Relaxed structures from a DFT study of MoF6 adsorbed on bare cubic TaN(100), distorted

They can include metastable forms and reference structures, such as a clean host or a free molecule. Learned potentials proposed many of the starting structures, and made any amorphous part.

A slab (6 F, 1 Mo, 48 N and 48 Ta atoms), relaxed in r2SCAN+rVV10 with the first 32 atoms held:
103
Lattice="12.4087 0 0 0 12.4087 0 0 0 26" pbc="T T F"
N 0 0 5
N 3.102 0 5
N 6.204 0 5
N 9.306 0 5
Ta 1.551 1.551 5
Ta 4.653 1.551 5
Ta 7.755 1.551 5
Ta 10.858 1.551 5
N 0 3.102 5
N 3.102 3.102 5
N 6.204 3.102 5
N 9.306 3.102 5
Ta 1.551 4.653 5
Ta 4.653 4.653 5
Ta 7.755 4.653 5
Ta 10.858 4.653 5
N 0 6.204 5
N 3.102 6.204 5
N 6.204 6.204 5
N 9.306 6.204 5
Ta 1.551 7.755 5
Ta 4.653 7.755 5
Ta 7.755 7.755 5
Ta 10.858 7.755 5
N 0 9.306 5
N 3.102 9.306 5
N 6.204 9.306 5
N 9.306 9.306 5
Ta 1.551 10.858 5
Ta 4.653 10.858 5
Ta 7.755 10.858 5
Ta 10.858 10.858 5
Ta 2.875 0 7.147
Ta 9.125 0 7.101
N 4.592 1.358 7.101
N 10.813 1.382 7.136
N 1.575 1.74 7.107
N 7.749 1.73 7.137
Ta 9.449 3.135 7.115
N 1.566 4.46 7.11
N 10.864 4.825 7.142
N 4.624 4.853 7.079
Ta 2.877 6.204 7.135
Ta 9.136 6.204 7.114
N 4.622 7.554 7.079
N 10.863 7.584 7.142
N 1.567 7.948 7.111
Ta 9.45 9.275 7.114
N 1.576 10.668 7.108
N 7.749 10.678 7.137
N 10.814 11.027 7.136
N 4.592 11.05 7.101
Ta 0.121 -0.001 7.189
Ta 6.29 -0.001 7.227
Ta 3.286 3.105 7.164
Ta 6.045 3.105 7.209
Ta 12.288 3.102 7.233
N 7.735 4.492 7.177
Ta 0.14 6.204 7.198
Ta 6.361 6.204 7.175
N 7.738 7.916 7.177
Ta 3.288 9.303 7.163
Ta 6.046 9.302 7.209
Ta 12.289 9.307 7.233
Ta 7.619 1.435 9.231
Ta 4.731 1.492 9.212
Ta 1.459 1.591 9.215
Ta 10.968 1.653 9.229
Ta 1.448 4.582 9.21
Ta 4.7 4.581 9.174
Ta 1.447 7.826 9.21
Ta 4.703 7.825 9.175
Ta 1.458 10.818 9.215
Ta 10.968 10.757 9.23
Ta 4.731 10.913 9.212
Ta 7.62 10.97 9.231
N 9.283 -0.001 9.341
N 9.307 3.058 9.288
Ta 10.982 4.545 9.302
N 3.048 6.205 9.325
N 9.373 6.204 9.29
Ta 10.981 7.864 9.303
N 9.308 9.351 9.289
N 3.058 -0.001 9.397
N 3.12 3.077 9.434
Ta 7.691 4.703 9.401
N 6.064 6.202 9.437
Ta 7.69 7.706 9.4
N 3.121 9.329 9.431
N 6.21 3.067 9.532
N 0.016 6.204 9.466
N 6.21 9.341 9.536
N 12.37 0 9.551
N 0.066 3.054 9.827
N 0.066 9.354 9.828
N 6.14 12.407 9.845
F 10.506 4.899 11.278
F 10.506 7.509 11.278
F 8.088 4.24 11.364
Mo 8.82 6.204 11.407
F 8.088 8.167 11.363
F 7.011 6.203 12.023
F 9.187 6.202 13.283

A slab (6 F, 1 Mo, 48 N and 48 Ta atoms), relaxed in r2SCAN+rVV10 with the first 32 atoms held:
103
Lattice="12.4087 0 0 0 12.4087 0 0 0 26" pbc="T T F"
N 0 0 5
N 3.102 0 5
N 6.204 0 5
N 9.306 0 5
Ta 1.551 1.551 5
Ta 4.653 1.551 5
Ta 7.755 1.551 5
Ta 10.858 1.551 5
N 0 3.102 5
N 3.102 3.102 5
N 6.204 3.102 5
N 9.306 3.102 5
Ta 1.551 4.653 5
Ta 4.653 4.653 5
Ta 7.755 4.653 5
Ta 10.858 4.653 5
N 0 6.204 5
N 3.102 6.204 5
N 6.204 6.204 5
N 9.306 6.204 5
Ta 1.551 7.755 5
Ta 4.653 7.755 5
Ta 7.755 7.755 5
Ta 10.858 7.755 5
N 0 9.306 5
N 3.102 9.306 5
N 6.204 9.306 5
N 9.306 9.306 5
Ta 1.551 10.858 5
Ta 4.653 10.858 5
Ta 7.755 10.858 5
Ta 10.858 10.858 5
N 4.685 4.852 7.049
Ta 2.874 0.003 7.149
N 4.569 1.365 7.106
N 10.798 1.377 7.127
N 1.567 1.74 7.117
N 7.766 1.738 7.141
Ta 9.443 3.151 7.135
N 1.544 4.455 7.105
N 10.865 4.847 7.132
Ta 2.904 6.181 7.147
Ta 6.402 6.253 7.082
Ta 9.149 6.266 7.116
N 4.627 7.548 7.066
N 10.892 7.603 7.143
N 1.599 7.928 7.111
Ta 9.405 9.236 7.121
N 1.602 10.665 7.101
N 7.742 10.679 7.142
N 10.793 10.995 7.135
N 4.594 11.051 7.091
Ta 9.115 12.4 7.101
Ta 6.281 0.002 7.217
Ta 3.274 3.124 7.194
Ta 6.039 3.091 7.182
Ta 12.271 3.104 7.228
N 7.723 4.523 7.161
Ta 0.157 6.208 7.193
Ta 3.301 9.302 7.18
Ta 6.056 9.296 7.235
Ta 12.313 9.312 7.222
Ta 0.115 12.396 7.177
N 7.731 7.924 7.373
Ta 4.63 4.543 9.148
Ta 7.594 1.437 9.237
Ta 4.731 1.454 9.218
Ta 1.452 1.599 9.217
Ta 10.943 1.657 9.222
Ta 1.465 4.575 9.203
Ta 4.673 7.843 9.168
Ta 1.432 7.855 9.223
Ta 1.46 10.795 9.221
Ta 11.002 10.752 9.239
Ta 4.739 10.917 9.222
Ta 7.624 10.977 9.24
N 9.273 0.017 9.337
N 9.289 3.082 9.339
Ta 10.98 4.553 9.288
N 3.062 6.199 9.346
N 6.104 6.185 9.255
N 9.408 6.26 9.272
Ta 11.004 7.885 9.307
N 9.341 9.376 9.273
Ta 7.75 4.742 9.383
N 0.035 6.195 9.447
N 3.054 12.406 9.392
N 12.369 0.014 9.53
N 3.112 3.046 9.479
N 6.201 3.099 9.488
N 3.113 9.341 9.451
N 6.205 9.323 9.587
Ta 7.646 7.659 9.658
N 0.048 3.063 9.811
N 0.074 9.372 9.918
N 6.147 12.404 9.896
F 10.442 4.855 11.291
F 10.696 7.394 11.308
F 7.837 4.505 11.443
Mo 8.903 6.267 11.394
F 8.509 8.351 11.44
F 6.909 6.827 11.553
F 8.85 6.294 13.301

A slab (6 F, 1 Mo, 48 N and 48 Ta atoms), relaxed in r2SCAN+rVV10 with the first 32 atoms held:
103
Lattice="12.4087 0 0 0 12.4087 0 0 0 26" pbc="T T F"
N 0 0 5
N 3.102 0 5
N 6.204 0 5
N 9.306 0 5
Ta 1.551 1.551 5
Ta 4.653 1.551 5
Ta 7.755 1.551 5
Ta 10.858 1.551 5
N 0 3.102 5
N 3.102 3.102 5
N 6.204 3.102 5
N 9.306 3.102 5
Ta 1.551 4.653 5
Ta 4.653 4.653 5
Ta 7.755 4.653 5
Ta 10.858 4.653 5
N 0 6.204 5
N 3.102 6.204 5
N 6.204 6.204 5
N 9.306 6.204 5
Ta 1.551 7.755 5
Ta 4.653 7.755 5
Ta 7.755 7.755 5
Ta 10.858 7.755 5
N 0 9.306 5
N 3.102 9.306 5
N 6.204 9.306 5
N 9.306 9.306 5
Ta 1.551 10.858 5
Ta 4.653 10.858 5
Ta 7.755 10.858 5
Ta 10.858 10.858 5
N 4.715 1.347 7.037
N 7.748 4.442 7.046
Ta 9.11 0.041 7.12
Ta 2.966 0.067 7.142
N 10.864 1.375 7.097
N 1.505 1.759 7.117
N 1.587 4.476 7.14
N 4.614 4.817 7.081
N 10.773 4.823 7.1
Ta 2.942 6.212 7.126
N 10.805 7.566 7.106
N 1.563 7.938 7.143
N 7.811 7.934 7.112
Ta 3.27 9.297 7.11
N 1.598 10.714 7.136
N 7.846 10.673 7.096
N 4.609 11.036 7.131
N 10.852 11.066 7.091
Ta 6.39 12.382 7.134
Ta 0.127 0.011 7.245
Ta 3.26 3.064 7.17
Ta 6.048 3.087 7.188
Ta 9.442 3.059 7.15
Ta 12.248 3.13 7.217
Ta 0.077 6.197 7.202
Ta 6.333 6.173 7.215
Ta 9.083 6.179 7.159
N 4.651 7.58 7.155
Ta 6.128 9.306 7.218
Ta 9.535 9.317 7.163
Ta 12.281 9.314 7.191
N 7.718 1.694 7.261
Ta 1.463 1.488 9.218
Ta 10.958 1.539 9.2
Ta 4.575 1.595 9.223
Ta 1.425 4.736 9.233
Ta 10.977 4.713 9.221
Ta 7.737 4.755 9.235
Ta 1.427 7.632 9.239
Ta 10.972 7.686 9.222
Ta 7.634 7.865 9.231
Ta 4.789 10.746 9.223
Ta 7.649 10.762 9.203
Ta 1.458 10.948 9.229
Ta 10.958 10.856 9.191
Ta 4.703 4.592 9.312
Ta 4.787 7.896 9.254
N 9.321 12.365 9.281
N 6.219 0.006 9.395
N 9.344 3.088 9.356
N 3.008 3.154 9.36
N 3.086 6.213 9.368
N 9.306 6.261 9.373
N 3.118 9.315 9.35
N 9.357 9.299 9.393
N 3.103 12.366 9.381
N 6.254 3.084 9.462
N 6.143 6.263 9.477
N 0.023 3.107 9.59
N 0.061 9.295 9.566
N 12.369 0 9.735
Ta 7.725 1.595 9.729
N 12.378 6.2 9.89
N 6.223 9.325 9.95
F 4.609 1.765 11.185
F 7.577 4.686 11.203
F 5.005 4.277 11.352
F 8.258 1.13 11.553
Mo 6.569 2.738 11.684
F 6.085 1.443 12.949
F 7.784 3.241 13.017

The free adsorbate (6 F and 1 Mo atoms), relaxed in r2SCAN+rVV10:
7
pbc="F F F"
Mo 0 0 0
F 1.345 1.228 -0.209
F -0.801 -1.227 -1.1
F -0.801 1.228 -1.1
F -1.616 0 0.864
F 1.344 -1.227 -0.21
F 0.53 -0.002 1.755

A slab (6 F, 1 Mo, 48 N and 48 Ta atoms), relaxed in rev-vdW-DF2 with the first 32 atoms held:
103
Lattice="12.4534 0 0 0 12.4534 0 0 0 26.0936" pbc="T T F"
N 0 0 5.018
N 3.113 0 5.018
N 6.226 0 5.018
N 9.339 0 5.018
Ta 1.557 1.557 5.018
Ta 4.67 1.557 5.018
Ta 7.783 1.557 5.018
Ta 10.897 1.557 5.018
N 0 3.113 5.018
N 3.113 3.113 5.018
N 6.226 3.113 5.018
N 9.339 3.113 5.018
Ta 1.557 4.67 5.018
Ta 4.67 4.67 5.018
Ta 7.783 4.67 5.018
Ta 10.897 4.67 5.018
N 0 6.226 5.018
N 3.113 6.226 5.018
N 6.226 6.226 5.018
N 9.339 6.226 5.018
Ta 1.557 7.783 5.018
Ta 4.67 7.783 5.018
Ta 7.783 7.783 5.018
Ta 10.897 7.783 5.018
N 0 9.339 5.018
N 3.113 9.339 5.018
N 6.226 9.339 5.018
N 9.339 9.339 5.018
Ta 1.557 10.897 5.018
Ta 4.67 10.897 5.018
Ta 7.783 10.897 5.018
Ta 10.897 10.897 5.018
Ta 9.172 0 7.146
N 4.637 1.374 7.142
N 1.558 4.485 7.148
N 4.642 4.853 7.131
N 4.641 7.599 7.132
N 1.559 7.967 7.149
N 4.638 11.079 7.142
Ta 0.116 -0.001 7.226
Ta 2.924 0 7.17
N 10.861 1.393 7.161
N 1.562 1.733 7.155
N 7.779 1.733 7.158
Ta 3.269 3.11 7.19
Ta 6.081 3.118 7.236
Ta 9.48 3.146 7.159
N 7.763 4.515 7.186
N 10.901 4.841 7.156
Ta 0.126 6.227 7.234
Ta 2.916 6.226 7.163
Ta 6.367 6.227 7.21
Ta 9.171 6.226 7.155
N 10.9 7.613 7.156
N 7.766 7.938 7.186
Ta 3.271 9.343 7.19
Ta 6.083 9.334 7.237
Ta 9.481 9.308 7.159
N 1.564 10.72 7.156
N 7.779 10.72 7.158
N 10.862 11.06 7.161
Ta 6.331 -0.001 7.258
Ta 12.324 3.115 7.264
Ta 12.325 9.339 7.264
Ta 4.713 4.61 9.234
Ta 4.716 7.841 9.234
Ta 4.712 1.547 9.254
Ta 7.677 1.469 9.259
Ta 1.484 1.564 9.265
Ta 10.982 1.618 9.263
N 9.335 3.063 9.345
Ta 1.492 4.631 9.254
Ta 11 4.581 9.327
Ta 1.49 7.821 9.254
Ta 10.999 7.873 9.327
N 9.335 9.391 9.345
Ta 10.983 10.836 9.263
Ta 1.483 10.89 9.265
Ta 4.713 10.902 9.254
Ta 7.678 10.981 9.259
N 9.331 -0.001 9.405
Ta 7.721 4.676 9.425
N 3.074 6.227 9.401
N 9.378 6.226 9.354
Ta 7.72 7.777 9.425
N 3.074 -0.001 9.46
N 3.123 3.097 9.491
N 0.015 6.226 9.511
N 6.115 6.225 9.474
N 3.123 9.354 9.487
N 12.428 0 9.619
N 6.223 3.072 9.579
N 6.223 9.38 9.583
N 0.058 3.077 9.738
N 0.058 9.376 9.739
N 6.154 12.452 9.721
F 10.545 4.914 11.328
F 10.545 7.539 11.328
F 8.115 4.254 11.417
F 8.114 8.198 11.417
Mo 8.844 6.226 11.47
F 7.034 6.226 12.092
F 9.246 6.224 13.345

A slab (6 F, 1 Mo, 48 N and 48 Ta atoms), relaxed in vdW-DF2 with the first 32 atoms held:
103
Lattice="12.7711 0 0 0 12.7711 0 0 0 26.7592" pbc="T T F"
N 0 0 5.146
N 3.193 0 5.146
N 6.385 0 5.146
N 9.578 0 5.146
Ta 1.596 1.596 5.146
Ta 4.789 1.596 5.146
Ta 7.981 1.596 5.146
Ta 11.175 1.596 5.146
N 0 3.193 5.146
N 3.193 3.193 5.146
N 6.385 3.193 5.146
N 9.578 3.193 5.146
Ta 1.596 4.789 5.146
Ta 4.789 4.789 5.146
Ta 7.981 4.789 5.146
Ta 11.175 4.789 5.146
N 0 6.385 5.146
N 3.193 6.385 5.146
N 6.385 6.385 5.146
N 9.578 6.385 5.146
Ta 1.596 7.981 5.146
Ta 4.789 7.981 5.146
Ta 7.981 7.981 5.146
Ta 11.175 7.981 5.146
N 0 9.578 5.146
N 3.193 9.578 5.146
N 6.385 9.578 5.146
N 9.578 9.578 5.146
Ta 1.596 11.175 5.146
Ta 4.789 11.175 5.146
Ta 7.981 11.175 5.146
Ta 11.175 11.175 5.146
Ta 9.415 0 7.312
N 4.71 1.4 7.315
N 1.661 1.789 7.316
Ta 9.714 3.218 7.327
N 1.652 4.611 7.345
N 4.788 5 7.293
Ta 9.414 6.385 7.345
N 4.787 7.77 7.294
N 1.653 8.159 7.346
Ta 9.715 9.555 7.326
N 1.662 10.981 7.316
N 4.71 11.37 7.314
Ta 0.133 -0.001 7.4
Ta 2.944 0 7.366
N 11.136 1.432 7.371
N 7.986 1.768 7.381
Ta 3.416 3.203 7.375
Ta 6.22 3.181 7.422
N 7.968 4.617 7.426
N 11.176 4.947 7.382
Ta 0.15 6.385 7.387
Ta 2.969 6.385 7.368
Ta 6.576 6.386 7.362
N 11.175 7.825 7.383
N 7.97 8.154 7.426
Ta 3.417 9.568 7.374
Ta 6.222 9.588 7.423
N 7.986 11.002 7.381
N 11.137 11.339 7.371
Ta 6.454 -0.001 7.471
Ta 12.698 3.188 7.465
Ta 12.7 9.584 7.465
Ta 4.909 1.493 9.524
Ta 1.476 1.686 9.531
N 9.63 3.156 9.541
Ta 1.435 4.651 9.54
Ta 4.853 4.716 9.459
N 3.155 6.386 9.523
Ta 1.434 8.119 9.541
Ta 4.856 8.053 9.46
N 9.631 9.615 9.541
Ta 1.475 11.086 9.53
Ta 4.91 11.274 9.524
N 3.164 -0.001 9.603
N 9.511 -0.001 9.588
Ta 7.822 1.444 9.552
Ta 11.332 1.75 9.555
Ta 11.335 4.657 9.621
N 9.639 6.385 9.575
Ta 11.334 8.114 9.621
Ta 11.332 11.022 9.555
Ta 7.823 11.323 9.552
N 3.214 3.178 9.663
Ta 7.906 4.857 9.712
N 0.041 6.385 9.706
N 6.263 6.384 9.695
Ta 7.905 7.913 9.712
N 3.215 9.591 9.659
N 12.73 0 9.783
N 6.396 3.16 9.795
N 6.396 9.61 9.8
N 0.072 3.121 10.294
N 0.072 9.649 10.295
N 6.33 12.769 10.252
F 10.834 5.046 11.626
F 10.834 7.724 11.626
F 8.336 4.35 11.699
F 8.336 8.42 11.698
Mo 9.099 6.385 11.788
F 7.251 6.384 12.424
F 9.491 6.383 13.709

A slab (6 F, 1 Mo, 48 N and 48 Ta atoms), relaxed in rev-vdW-DF2 with the first 32 atoms held:
103
Lattice="12.4534 0 0 0 12.4534 0 0 0 26.0936" pbc="T T F"
N 0 0 5.018
N 3.113 0 5.018
N 6.226 0 5.018
N 9.339 0 5.018
Ta 1.557 1.557 5.018
Ta 4.67 1.557 5.018
Ta 7.783 1.557 5.018
Ta 10.897 1.557 5.018
N 0 3.113 5.018
N 3.113 3.113 5.018
N 6.226 3.113 5.018
N 9.339 3.113 5.018
Ta 1.557 4.67 5.018
Ta 4.67 4.67 5.018
Ta 7.783 4.67 5.018
Ta 10.897 4.67 5.018
N 0 6.226 5.018
N 3.113 6.226 5.018
N 6.226 6.226 5.018
N 9.339 6.226 5.018
Ta 1.557 7.783 5.018
Ta 4.67 7.783 5.018
Ta 7.783 7.783 5.018
Ta 10.897 7.783 5.018
N 0 9.339 5.018
N 3.113 9.339 5.018
N 6.226 9.339 5.018
N 9.339 9.339 5.018
Ta 1.557 10.897 5.018
Ta 4.67 10.897 5.018
Ta 7.783 10.897 5.018
Ta 10.897 10.897 5.018
Ta 9.159 0.014 7.149
N 4.676 1.364 7.07
N 10.888 1.387 7.143
N 1.556 1.753 7.142
N 7.779 4.484 7.085
N 4.66 4.84 7.114
N 10.842 4.837 7.144
N 7.805 10.723 7.132
N 4.632 11.07 7.148
N 10.895 11.081 7.146
Ta 0.127 0.011 7.246
Ta 2.949 0.021 7.172
Ta 6.378 0 7.188
Ta 3.292 3.108 7.205
Ta 6.083 3.093 7.204
Ta 9.459 3.085 7.179
Ta 12.323 3.128 7.249
N 1.587 4.494 7.157
Ta 0.106 6.216 7.232
Ta 2.968 6.225 7.184
Ta 6.356 6.201 7.24
Ta 9.148 6.224 7.172
N 4.67 7.609 7.173
N 10.867 7.604 7.156
N 1.564 7.946 7.156
N 7.793 7.961 7.156
Ta 3.264 9.329 7.162
Ta 9.505 9.344 7.191
Ta 12.335 9.342 7.239
N 1.577 10.738 7.157
N 7.765 1.694 7.278
Ta 6.111 9.339 7.26
Ta 1.479 1.529 9.249
Ta 10.986 1.583 9.249
Ta 7.723 10.848 9.236
Ta 4.614 1.576 9.269
Ta 10.99 4.64 9.257
Ta 1.472 4.699 9.258
Ta 7.781 4.763 9.276
Ta 1.472 7.735 9.265
Ta 7.702 7.842 9.265
Ta 10.98 7.81 9.266
Ta 4.754 7.885 9.281
Ta 4.756 10.808 9.255
Ta 10.974 10.836 9.253
Ta 1.473 10.915 9.265
N 9.357 12.415 9.335
N 3.044 3.143 9.411
N 9.382 3.103 9.429
Ta 4.714 4.63 9.363
N 3.1 6.235 9.435
N 9.353 6.273 9.4
N 3.108 9.341 9.447
N 3.094 12.418 9.414
N 6.259 3.108 9.51
N 6.179 6.28 9.508
N 9.369 9.329 9.492
N 6.232 12.441 9.458
Ta 7.758 1.592 9.705
N 0.032 3.111 9.682
N 12.413 6.222 9.691
N 0.043 9.328 9.688
N 12.417 12.441 9.657
N 6.251 9.351 9.792
F 4.627 1.759 11.239
F 7.614 4.697 11.251
F 5.015 4.303 11.412
F 8.244 1.175 11.591
Mo 6.608 2.729 11.718
F 6.103 1.436 12.994
F 7.806 3.259 13.071

A slab (6 F, 1 Mo, 48 N and 48 Ta atoms), relaxed in vdW-DF2 with the first 32 atoms held:
103
Lattice="12.7711 0 0 0 12.7711 0 0 0 26.7592" pbc="T T F"
N 0 0 5.146
N 3.193 0 5.146
N 6.385 0 5.146
N 9.578 0 5.146
Ta 1.596 1.596 5.146
Ta 4.789 1.596 5.146
Ta 7.981 1.596 5.146
Ta 11.175 1.596 5.146
N 0 3.193 5.146
N 3.193 3.193 5.146
N 6.385 3.193 5.146
N 9.578 3.193 5.146
Ta 1.596 4.789 5.146
Ta 4.789 4.789 5.146
Ta 7.981 4.789 5.146
Ta 11.175 4.789 5.146
N 0 6.385 5.146
N 3.193 6.385 5.146
N 6.385 6.385 5.146
N 9.578 6.385 5.146
Ta 1.596 7.981 5.146
Ta 4.789 7.981 5.146
Ta 7.981 7.981 5.146
Ta 11.175 7.981 5.146
N 0 9.578 5.146
N 3.193 9.578 5.146
N 6.385 9.578 5.146
N 9.578 9.578 5.146
Ta 1.596 11.175 5.146
Ta 4.789 11.175 5.146
Ta 7.981 11.175 5.146
Ta 11.175 11.175 5.146
Ta 9.355 0.018 7.34
N 4.974 1.43 7.259
N 11.139 1.424 7.315
N 7.945 1.739 7.335
N 7.98 4.554 7.253
N 4.679 4.905 7.292
N 11.085 4.97 7.318
Ta 2.998 6.406 7.313
N 11.105 7.779 7.334
N 8.036 8.12 7.337
Ta 3.385 9.599 7.322
N 8.106 10.938 7.307
N 11.142 11.342 7.301
Ta 3.157 0.181 7.366
N 1.472 1.753 7.377
Ta 3.274 3.06 7.37
Ta 9.729 3.165 7.408
Ta 12.557 3.214 7.419
N 1.623 4.593 7.36
Ta 6.492 6.327 7.42
Ta 9.332 6.319 7.39
Ta 0.058 6.39 7.444
N 4.762 7.799 7.383
N 1.654 8.207 7.405
Ta 9.853 9.569 7.368
Ta 12.657 9.583 7.401
N 1.678 11.118 7.354
N 4.755 11.393 7.387
Ta 6.613 12.723 7.359
Ta 6.254 3.211 7.461
Ta 6.33 9.585 7.457
Ta 0.058 12.762 7.503
Ta 11.285 1.438 9.527
Ta 4.695 1.699 9.534
Ta 1.455 4.881 9.518
Ta 7.919 4.873 9.537
Ta 11.345 4.91 9.539
Ta 11.299 7.869 9.529
Ta 7.835 8.128 9.534
Ta 4.983 11.082 9.532
Ta 7.903 11.081 9.492
Ta 11.364 11.249 9.526
Ta 1.502 11.331 9.548
N 9.635 12.66 9.516
N 3.174 0.018 9.633
Ta 1.409 1.485 9.569
N 9.484 3.074 9.589
N 3.079 3.254 9.584
Ta 4.869 4.727 9.567
N 3.129 6.381 9.584
N 9.571 6.427 9.622
Ta 1.42 7.799 9.563
Ta 4.952 8.199 9.557
N 9.624 9.546 9.588
N 3.284 9.658 9.59
N 6.473 0.072 9.698
N 6.295 6.474 9.721
N 6.465 3.135 9.843
N 12.742 3.18 9.801
N 0.098 9.562 9.787
Ta 7.93 1.656 10.325
N 12.748 6.372 10.282
N 6.43 9.623 10.279
N 12.751 12.751 10.275
F 4.676 1.88 11.562
F 7.754 4.897 11.568
F 5.098 4.474 11.68
F 8.774 0.947 11.926
Mo 6.614 2.97 12.21
F 6.228 1.579 13.455
F 7.97 3.366 13.485
